Relaxed structures from a DFT study of Li on Al's site next to interstitial H in AlN (P63mc)

They can include metastable forms, forms that only their symmetry keeps from distorting, and reference structures, such as a clean host or a free molecule. Many lattices were held, and may come from another functional. Learned potentials proposed many of the starting structures, and made any amorphous part.

A supercell with the defect (35 Al, 1 H, 1 Li and 36 N atoms, net moment 1 μB), relaxed in HSE06:
73
Lattice="-7.7678 -2.6908 -4.9789 7.7678 2.6908 -4.9789 4.6607 -8.0725 4.9789" pbc="T T T"
N 1.575 -0.889 -8.079
N -1.552 -0.905 -8.003
Al 0.056 -1.82 -7.468
Li -1.552 -0.949 -5.753
N -1.551 -4.48 -5.57
N 1.557 -4.499 -5.57
N 4.655 -4.481 -5.576
N -3.21 -1.835 -5.617
N 0.102 -1.834 -5.618
N 3.13 -1.794 -5.574
N 4.663 0.895 -5.545
Al 1.533 -6.274 -4.99
Al 4.666 -6.268 -4.989
Al -3.108 -3.558 -4.994
Al 0.001 -3.554 -4.993
Al 3.1 -3.584 -4.987
Al 1.55 -0.916 -4.989
Al 4.668 -0.908 -4.981
Al 6.218 1.78 -4.948
H -1.553 -0.998 -3.922
N -4.664 -6.284 -3.082
N -1.557 -6.277 -3.083
N 1.532 -6.274 -3.097
N 4.671 -6.267 -3.096
N 7.765 -6.279 -3.074
N -3.103 -3.586 -3.08
N 0.002 -3.584 -3.079
N 3.106 -3.594 -3.084
N 6.214 -3.586 -3.084
N 1.563 -0.898 -3.074
N 4.664 -0.914 -3.095
N 7.773 -0.915 -3.098
N -1.552 -0.896 -2.914
Al 3.103 -7.148 -2.6
Al -3.108 -7.167 -2.491
Al -0.011 -7.18 -2.491
Al 6.213 -7.181 -2.497
Al -4.654 -4.487 -2.492
Al -1.553 -4.48 -2.499
Al 1.551 -4.484 -2.502
Al 4.662 -4.478 -2.495
Al 7.756 -4.491 -2.49
Al -3.146 -1.817 -2.458
Al 0.044 -1.814 -2.458
Al 3.116 -1.8 -2.489
Al 6.216 -1.79 -2.488
Al 9.319 -1.791 -2.482
Al 4.608 0.869 -2.488
N 3.105 -6.934 -0.686
N -1.576 -9.862 -0.592
N -0.015 -7.177 -0.589
N 6.221 -7.179 -0.595
N -1.547 -4.487 -0.6
N 1.554 -4.485 -0.6
N 4.667 -4.479 -0.593
N 7.76 -4.487 -0.597
N 10.868 -4.489 -0.555
N 0.006 -1.795 -0.567
N 3.108 -1.814 -0.594
Al 0.008 -8.987 -0.008
Al -1.564 -6.276 -0.004
Al 1.49 -6.257 0.024
Al 4.722 -6.254 0.022
Al 7.766 -6.278 -0.004
Al -0.003 -3.591 -0.003
Al 3.107 -3.59 -0.001
Al 6.22 -3.57 -0.003
Al 1.572 -0.892 -0.008
N 1.552 -6.286 1.907
N 4.655 -6.282 1.906
N 7.747 -6.27 1.88
Al 6.217 -7.181 2.496
Al 3.105 -7.14 2.532

A supercell with the defect (35 Al, 1 H, 1 Li and 36 N atoms, net moment 1 μB), relaxed in PBEsol:
73
Lattice="-7.7678 -2.6908 -4.9789 7.7678 2.6908 -4.9789 4.6607 -8.0725 4.9789" pbc="T T T"
N 1.577 -0.887 -8.081
N -1.552 -0.902 -8.006
Al 0.051 -1.814 -7.487
Li -1.552 -0.948 -5.768
N -1.549 -4.485 -5.568
N 1.557 -4.496 -5.568
N 4.656 -4.48 -5.575
N -3.236 -1.853 -5.633
N 0.109 -1.845 -5.624
N 3.127 -1.792 -5.572
N 4.664 0.899 -5.546
Al 1.539 -6.278 -4.983
Al 4.658 -6.267 -4.984
Al -3.099 -3.58 -4.98
Al 0.003 -3.571 -4.982
Al 3.103 -3.585 -4.985
Al 1.555 -0.905 -4.986
Al 4.67 -0.904 -4.986
Al 6.218 1.792 -4.947
H -1.529 -0.889 -3.945
N -4.663 -6.281 -3.079
N -1.556 -6.275 -3.081
N 1.534 -6.275 -3.093
N 4.67 -6.268 -3.092
N 7.766 -6.276 -3.077
N -3.102 -3.586 -3.077
N 0.003 -3.584 -3.076
N 3.106 -3.593 -3.083
N 6.211 -3.584 -3.082
N 1.561 -0.896 -3.075
N 4.664 -0.912 -3.095
N 7.77 -0.913 -3.094
N -1.55 -0.894 -2.918
Al -3.107 -7.17 -2.494
Al -0.008 -7.175 -2.489
Al 6.211 -7.177 -2.494
Al 3.102 -7.139 -2.526
Al -4.656 -4.488 -2.491
Al -1.55 -4.483 -2.494
Al 1.555 -4.488 -2.495
Al 4.661 -4.482 -2.488
Al 7.761 -4.483 -2.494
Al -3.141 -1.812 -2.463
Al 0.04 -1.812 -2.46
Al 3.115 -1.8 -2.493
Al 6.217 -1.792 -2.487
Al 9.319 -1.793 -2.485
Al 4.612 0.879 -2.521
N 3.1 -7.037 -0.651
N -1.576 -9.861 -0.595
N -0.013 -7.173 -0.589
N 6.217 -7.179 -0.596
N -1.548 -4.485 -0.597
N 1.554 -4.482 -0.595
N 4.669 -4.481 -0.588
N 7.763 -4.484 -0.599
N 10.869 -4.486 -0.561
N 0.005 -1.794 -0.566
N 3.112 -1.81 -0.594
Al -0.009 -8.971 -0.004
Al -1.561 -6.275 -0.003
Al 1.54 -6.287 0.007
Al 4.667 -6.288 0.002
Al 7.759 -6.274 -0.011
Al -0.001 -3.595 -0.003
Al 3.11 -3.6 0.001
Al 6.219 -3.583 0
Al 1.57 -0.889 -0.011
N 1.551 -6.28 1.906
N 4.655 -6.278 1.904
N 7.745 -6.266 1.877
Al 6.21 -7.174 2.489
Al 3.103 -7.134 2.527

A supercell with the defect (35 Al, 1 H, 1 Li and 36 N atoms, net moment 1 μB), relaxed in RPBE:
73
Lattice="-7.7678 -2.6908 -4.9789 7.7678 2.6908 -4.9789 4.6607 -8.0725 4.9789" pbc="T T T"
N 1.577 -0.887 -8.081
N -1.552 -0.904 -8.006
Al 0.052 -1.813 -7.483
Li -1.552 -0.953 -5.754
N -1.549 -4.483 -5.568
N 1.557 -4.496 -5.568
N 4.656 -4.48 -5.575
N -3.233 -1.848 -5.628
N 0.107 -1.841 -5.62
N 3.13 -1.792 -5.572
N 4.664 0.9 -5.548
Al 1.539 -6.278 -4.984
Al 4.657 -6.268 -4.984
Al -3.099 -3.577 -4.981
Al 0.003 -3.568 -4.983
Al 3.103 -3.584 -4.986
Al 1.556 -0.907 -4.988
Al 4.67 -0.903 -4.986
Al 6.218 1.79 -4.946
H -1.53 -0.895 -3.943
N -4.663 -6.281 -3.08
N -1.556 -6.275 -3.081
N 1.534 -6.275 -3.093
N 4.669 -6.269 -3.091
N 7.766 -6.276 -3.077
N -3.101 -3.585 -3.078
N 0.003 -3.585 -3.076
N 3.106 -3.592 -3.083
N 6.211 -3.584 -3.082
N 1.562 -0.895 -3.076
N 4.664 -0.911 -3.095
N 7.771 -0.912 -3.094
N -1.55 -0.894 -2.926
Al -3.107 -7.171 -2.494
Al -0.009 -7.175 -2.49
Al 6.211 -7.178 -2.495
Al 3.102 -7.143 -2.529
Al -4.655 -4.487 -2.491
Al -1.55 -4.483 -2.495
Al 1.554 -4.488 -2.496
Al 4.661 -4.482 -2.489
Al 7.76 -4.483 -2.494
Al -3.142 -1.812 -2.465
Al 0.041 -1.812 -2.462
Al 3.115 -1.799 -2.493
Al 6.217 -1.791 -2.487
Al 9.319 -1.793 -2.485
Al 4.611 0.88 -2.517
N -1.578 -9.861 -0.595
N -0.014 -7.174 -0.589
N 6.218 -7.179 -0.597
N 3.099 -7.036 -0.649
N -1.547 -4.485 -0.597
N 1.554 -4.483 -0.595
N 4.669 -4.482 -0.589
N 7.762 -4.484 -0.599
N 10.868 -4.487 -0.561
N 0.005 -1.793 -0.568
N 3.112 -1.81 -0.595
Al -0.01 -8.972 -0.005
Al -1.562 -6.275 -0.003
Al 1.536 -6.286 0.007
Al 4.671 -6.288 0.003
Al 7.759 -6.274 -0.012
Al 0 -3.594 -0.003
Al 3.11 -3.599 0
Al 6.219 -3.582 -0.001
Al 1.57 -0.89 -0.011
N 1.55 -6.281 1.905
N 4.655 -6.279 1.903
N 7.745 -6.266 1.877
Al 6.211 -7.174 2.489
Al 3.103 -7.134 2.526

A supercell with the defect (35 Al, 1 H, 1 Li and 36 N atoms, net moment 1 μB), relaxed in r2SCAN:
73
Lattice="-7.7678 -2.6908 -4.9789 7.7678 2.6908 -4.9789 4.6607 -8.0725 4.9789" pbc="T T T"
N 1.576 -0.888 -8.081
N -1.552 -0.906 -8.004
Al 0.055 -1.818 -7.473
Li -1.552 -0.953 -5.748
N -1.551 -4.481 -5.57
N 1.556 -4.498 -5.57
N 4.655 -4.481 -5.576
N -3.218 -1.839 -5.621
N 0.112 -1.838 -5.622
N 3.131 -1.793 -5.574
N 4.663 0.896 -5.546
Al 1.536 -6.275 -4.988
Al 4.663 -6.269 -4.988
Al -3.107 -3.562 -4.991
Al 0.001 -3.557 -4.99
Al 3.1 -3.583 -4.987
Al 1.554 -0.912 -4.988
Al 4.668 -0.907 -4.981
Al 6.218 1.783 -4.948
H -1.55 -0.973 -3.924
N -4.664 -6.284 -3.082
N -1.557 -6.275 -3.083
N 1.533 -6.275 -3.095
N 4.671 -6.268 -3.095
N 7.765 -6.278 -3.076
N -3.103 -3.585 -3.08
N 0.002 -3.584 -3.079
N 3.106 -3.594 -3.084
N 6.213 -3.586 -3.083
N 1.563 -0.897 -3.075
N 4.664 -0.913 -3.095
N 7.772 -0.914 -3.097
N -1.551 -0.896 -2.913
Al 3.104 -7.149 -2.579
Al -3.108 -7.167 -2.492
Al -0.011 -7.179 -2.49
Al 6.214 -7.18 -2.496
Al -4.654 -4.486 -2.492
Al -1.552 -4.48 -2.497
Al 1.551 -4.485 -2.5
Al 4.662 -4.479 -2.494
Al 7.758 -4.489 -2.491
Al -3.146 -1.816 -2.46
Al 0.044 -1.813 -2.459
Al 3.116 -1.8 -2.489
Al 6.216 -1.79 -2.487
Al 9.319 -1.792 -2.483
Al 4.609 0.872 -2.493
N 3.105 -6.957 -0.679
N -1.577 -9.862 -0.593
N -0.015 -7.176 -0.59
N 6.221 -7.178 -0.597
N -1.548 -4.486 -0.599
N 1.551 -4.485 -0.599
N 4.668 -4.479 -0.593
N 7.761 -4.485 -0.597
N 10.868 -4.489 -0.558
N 0.006 -1.795 -0.567
N 3.108 -1.813 -0.594
Al 0.004 -8.984 -0.008
Al -1.563 -6.276 -0.004
Al 1.503 -6.266 0.018
Al 4.709 -6.264 0.017
Al 7.765 -6.276 -0.005
Al -0.004 -3.592 -0.002
Al 3.107 -3.591 -0.001
Al 6.22 -3.573 -0.002
Al 1.571 -0.891 -0.008
N 1.552 -6.285 1.905
N 4.655 -6.281 1.905
N 7.746 -6.269 1.879
Al 6.215 -7.179 2.495
Al 3.105 -7.138 2.53
